Relaxed structures: I41/amd HfSiO4(100) on C2/m Gd3BiO3(001)

2 cells of HfSiO4(100) on 3 of Gd3BiO3(001), with [011] along [1-30]; the film is strained by +0.6% and −1.0% in the plane and +0.3% along its normal. The learned potential PET-MAD placed the film on the substrate, for up to three pairs of terminations. DFT then relaxed up to 6 Å on each side of the interface, with the rest of the substrate held and the rest of the film rigid, and the same atoms of each slab alone.

The strained slab of I41/amd HfSiO4(100) alone (24 Hf, 96 O and 24 Si atoms), relaxed in r2SCAN+rVV10:
144
Lattice="5.902 6.5978 0 -5.902 6.5978 0 0 0 32" pbc="T T F"
O 0.893 2.229 6.592
O -0.119 5.529 6.593
O 0.893 8.827 6.592
O -0.119 12.127 6.593
Si -0.312 2.23 7.651
O -1.451 3.417 7.65
O -3.678 4.342 7.651
O 2.224 4.341 7.651
Si -4.816 5.529 7.652
Si 1.086 5.529 7.652
O -3.678 6.716 7.651
O 2.224 6.716 7.651
O -1.45 7.64 7.651
O 4.452 7.64 7.651
Si -0.312 8.828 7.651
O -1.451 10.015 7.65
Hf -1.773 5.529 7.826
Hf 4.129 5.529 7.826
Hf -3.355 8.828 7.826
Hf 2.547 8.828 7.826
O 0.656 2.231 9
O 0.117 5.529 9.001
O 0.656 8.828 9
O 0.117 12.126 9.001
O -2.212 5.529 9.855
O 3.69 5.529 9.855
O -2.916 8.829 9.854
O 2.986 8.829 9.855
O -0.771 1.007 11.06
Si -1.829 2.23 11.066
Hf 1.106 2.23 11.059
O -0.772 3.454 11.062
O 1.545 4.306 11.063
Si -3.299 5.53 11.066
Hf -0.332 5.529 11.06
Si 2.603 5.53 11.066
O -4.358 6.753 11.06
O 1.544 6.753 11.06
O -0.771 7.605 11.06
Si -1.829 8.828 11.066
Hf 1.106 8.828 11.059
O -0.772 10.052 11.062
O 1.545 10.904 11.063
Hf -0.332 12.127 11.06
O -2.25 5.533 12.29
O 3.652 5.533 12.29
O -2.878 8.825 12.29
O 3.024 8.825 12.29
O 0.702 2.23 13.13
O 0.07 5.53 13.132
O 0.702 8.828 13.13
O 0.07 12.128 13.132
Si -0.353 2.231 14.355
O -1.405 3.457 14.354
O -3.724 4.302 14.354
O 2.178 4.302 14.354
Si -4.774 5.529 14.355
Hf -1.825 5.53 14.355
Si 1.127 5.529 14.355
Hf 4.077 5.529 14.355
O -3.727 6.759 14.356
O 2.175 6.759 14.356
O -1.403 7.601 14.356
O 4.499 7.601 14.356
Hf -3.303 8.829 14.355
Si -0.353 8.829 14.355
Hf 2.599 8.829 14.355
O -1.405 10.055 14.354
O 0.701 2.234 15.58
O 0.073 5.526 15.58
O 0.701 8.832 15.58
O 0.073 12.124 15.58
O -2.249 5.529 16.42
O 3.653 5.529 16.42
O -2.881 8.829 16.422
O 3.021 8.829 16.422
O -0.773 1.003 17.644
Si -1.823 2.23 17.645
Hf 1.126 2.231 17.645
O -0.776 3.46 17.646
O 1.548 4.302 17.646
Si -3.304 5.53 17.645
Hf -0.352 5.53 17.645
Si 2.598 5.53 17.645
O -4.356 6.756 17.644
O 1.546 6.756 17.644
O -0.773 7.601 17.644
Si -1.824 8.828 17.645
Hf 1.126 8.828 17.645
O -0.776 10.058 17.646
O 1.548 10.9 17.646
Hf -0.352 12.127 17.645
O -2.25 5.533 18.87
O 3.652 5.533 18.87
O -2.878 8.825 18.87
O 3.024 8.825 18.87
O 0.702 2.23 19.709
O 0.07 5.53 19.712
O 0.702 8.828 19.709
O 0.07 12.128 19.712
Si -0.349 2.229 20.934
O -1.406 3.452 20.934
O -3.722 4.307 20.935
O 2.18 4.307 20.935
Si -4.78 5.529 20.935
Hf -1.846 5.53 20.943
Si 1.122 5.529 20.935
Hf 4.056 5.53 20.943
O -3.723 6.752 20.938
O 2.179 6.752 20.938
O -1.406 7.606 20.937
O 4.495 7.606 20.937
Hf -3.283 8.829 20.943
Si -0.349 8.827 20.934
Hf 2.619 8.829 20.943
O -1.406 10.049 20.934
O 0.734 2.232 22.146
O 0.038 5.528 22.146
O 0.734 8.829 22.146
O 0.038 12.126 22.146
O -2.294 5.528 23.002
O 3.608 5.527 23.002
O -2.834 8.829 23.002
O 3.068 8.829 23.002
Hf 1.185 2.23 24.172
Hf -0.414 5.528 24.172
Hf 1.185 8.828 24.172
Hf -0.414 12.126 24.172
O -0.729 1.04 24.354
Si -1.865 2.229 24.352
O -0.73 3.42 24.356
O 1.501 4.338 24.356
Si -3.265 5.527 24.352
Si 2.638 5.527 24.352
O -4.399 6.717 24.353
O 1.503 6.717 24.353
O -0.729 7.638 24.354
Si -1.865 8.827 24.352
O -0.73 10.018 24.356
O 1.501 10.936 24.356
O -2.065 5.53 25.415
O 3.837 5.53 25.415
O -3.065 8.827 25.414
O 2.837 8.827 25.414
